Relaxed structures: Fm-3m Cu(111) on F-43m ZnS(111)B

9 cells of Cu(111) on 4 of ZnS(111)B, with [1-10] along [10-1]; the film is strained by +0.3% and +0.3% in the plane and −0.1% along its normal. The learned potential PET-MAD placed the film on the substrate, for up to three pairs of terminations. DFT then relaxed up to 6 Å on each side of the interface, with the rest of the substrate held and the rest of the film rigid, and the same atoms of each slab alone.

The interface (Cu54S32Zn32), relaxed in r2SCAN+rVV10:
118
Lattice="7.595 0 0 3.7975 6.5775 0 0 0 50.4" pbc="T T F"
S 5.033 0.703 7.147
Zn 3.96 1.877 8.74
Zn 9.3 5.765 8.749
Zn 7.683 2.244 9.447
S 2.047 3.372 9.503
Zn 5.662 5.463 9.715
S 7.522 0.006 9.845
S 5.664 3.227 9.841
S 7.532 6.544 10.114
Zn 1.961 3.324 11.931
Zn 7.583 0.013 12.194
Zn 5.701 3.275 12.192
Zn 7.558 6.557 12.37
S 1.864 1.172 12.941
S 7.644 4.317 12.941
S 3.797 4.386 12.921
S 5.692 1.096 12.981
Zn 1.899 1.096 15.272
Zn 5.696 1.096 15.272
Zn 3.798 4.385 15.272
Zn 7.595 4.385 15.272
S 3.798 2.192 16.047
S 7.595 2.192 16.047
S 5.696 5.481 16.047
S 9.494 5.481 16.047
Zn 3.798 2.192 18.373
Zn 7.595 2.192 18.373
Zn 5.696 5.481 18.373
Zn 9.494 5.481 18.373
S 0 0 19.148
S 3.798 0 19.148
S 1.899 3.289 19.148
S 5.696 3.289 19.148
Zn 0 0 21.473
Zn 3.798 0 21.473
Zn 1.899 3.289 21.473
Zn 5.696 3.289 21.473
S 1.899 1.096 22.249
S 5.696 1.096 22.249
S 3.798 4.385 22.249
S 7.595 4.385 22.249
Zn 1.899 1.096 24.574
Zn 5.696 1.096 24.574
Zn 3.798 4.385 24.574
Zn 7.595 4.385 24.574
S 3.798 2.192 25.349
S 7.595 2.192 25.349
S 5.696 5.481 25.349
S 9.494 5.481 25.349
Zn 3.749 2.161 27.647
Zn 7.642 2.162 27.647
Zn 5.696 5.533 27.647
Zn 9.494 5.477 27.768
S 5.695 3.285 28.211
S 0.038 0.019 28.524
S 3.76 0.018 28.523
S 1.898 3.241 28.522
Zn 5.691 3.285 30.458
Zn 3.346 0.247 30.872
Zn 0.455 0.257 30.871
Zn 1.892 2.758 30.87
S 5.695 1.097 31.219
S 3.795 4.377 31.216
S 7.587 4.372 31.222
Cu 1.899 1.085 32.794
Cu 4.423 1.081 33.142
Cu 6.969 1.084 33.142
Cu 3.162 3.27 33.139
Cu 8.231 3.271 33.145
Cu 4.436 5.472 33.141
Cu 6.96 5.473 33.147
Cu 5.698 3.274 33.185
Cu 9.496 5.468 33.229
Cu 0.65 0.36 35.103
Cu 3.157 0.36 35.11
Cu 1.903 2.532 35.108
Cu 5.699 0.351 35.204
Cu 4.43 2.543 35.187
Cu 6.966 2.542 35.188
Cu 3.167 4.736 35.204
Cu 5.697 4.738 35.188
Cu 8.232 4.737 35.204
Cu 3.156 1.806 37.203
Cu 5.696 1.807 37.233
Cu 8.238 1.806 37.203
Cu 4.427 4.005 37.233
Cu 6.966 4.006 37.232
Cu 9.496 3.993 37.228
Cu 5.697 6.206 37.203
Cu 8.221 6.203 37.228
Cu 10.772 6.203 37.227
Cu 1.903 1.082 39.272
Cu 4.434 1.082 39.272
Cu 6.966 1.082 39.272
Cu 3.168 3.275 39.272
Cu 5.7 3.275 39.272
Cu 8.232 3.275 39.272
Cu 4.434 5.467 39.272
Cu 6.966 5.467 39.272
Cu 9.498 5.467 39.272
Cu 0.632 0.344 41.301
Cu 3.163 0.344 41.301
Cu 5.695 0.344 41.301
Cu 1.898 2.536 41.301
Cu 4.429 2.536 41.301
Cu 6.961 2.536 41.301
Cu 3.163 4.729 41.301
Cu 5.695 4.729 41.301
Cu 8.227 4.729 41.301
Cu 3.164 1.806 43.323
Cu 5.696 1.806 43.323
Cu 8.227 1.806 43.323
Cu 4.43 3.998 43.323
Cu 6.962 3.998 43.323
Cu 9.493 3.998 43.323
Cu 5.696 6.191 43.323
Cu 8.227 6.191 43.323
Cu 10.759 6.191 43.323

The strained slab of Fm-3m Cu(111) alone (Cu54), relaxed in r2SCAN+rVV10:
54
Lattice="7.595 0 0 3.7975 6.5775 0 0 0 24" pbc="T T F"
Cu 1.901 1.075 6.903
Cu 4.433 1.075 6.903
Cu 6.964 1.075 6.903
Cu 3.167 3.267 6.903
Cu 5.698 3.267 6.903
Cu 8.23 3.267 6.903
Cu 4.433 5.46 6.903
Cu 6.964 5.46 6.903
Cu 9.496 5.46 6.903
Cu 0.634 0.343 8.928
Cu 3.165 0.343 8.928
Cu 5.697 0.343 8.928
Cu 1.9 2.536 8.928
Cu 4.431 2.536 8.928
Cu 6.963 2.536 8.928
Cu 3.165 4.728 8.928
Cu 5.697 4.728 8.928
Cu 8.229 4.728 8.928
Cu 3.163 1.803 10.97
Cu 5.694 1.803 10.97
Cu 8.226 1.803 10.97
Cu 4.429 3.995 10.97
Cu 6.96 3.995 10.97
Cu 9.492 3.995 10.97
Cu 5.694 6.188 10.97
Cu 8.226 6.188 10.97
Cu 10.758 6.188 10.97
Cu 1.902 1.074 13.013
Cu 4.434 1.074 13.013
Cu 6.965 1.074 13.013
Cu 3.168 3.267 13.013
Cu 5.7 3.267 13.013
Cu 8.231 3.267 13.013
Cu 4.434 5.459 13.013
Cu 6.966 5.459 13.013
Cu 9.497 5.459 13.013
Cu 0.631 0.336 15.041
Cu 3.163 0.336 15.041
Cu 5.695 0.336 15.041
Cu 1.897 2.529 15.041
Cu 4.429 2.529 15.041
Cu 6.96 2.529 15.041
Cu 3.163 4.721 15.041
Cu 5.695 4.721 15.041
Cu 8.226 4.721 15.041
Cu 3.164 1.798 17.064
Cu 5.695 1.798 17.064
Cu 8.227 1.798 17.064
Cu 4.43 3.991 17.064
Cu 6.961 3.991 17.064
Cu 9.493 3.991 17.064
Cu 5.695 6.183 17.064
Cu 8.227 6.183 17.064
Cu 10.759 6.183 17.064
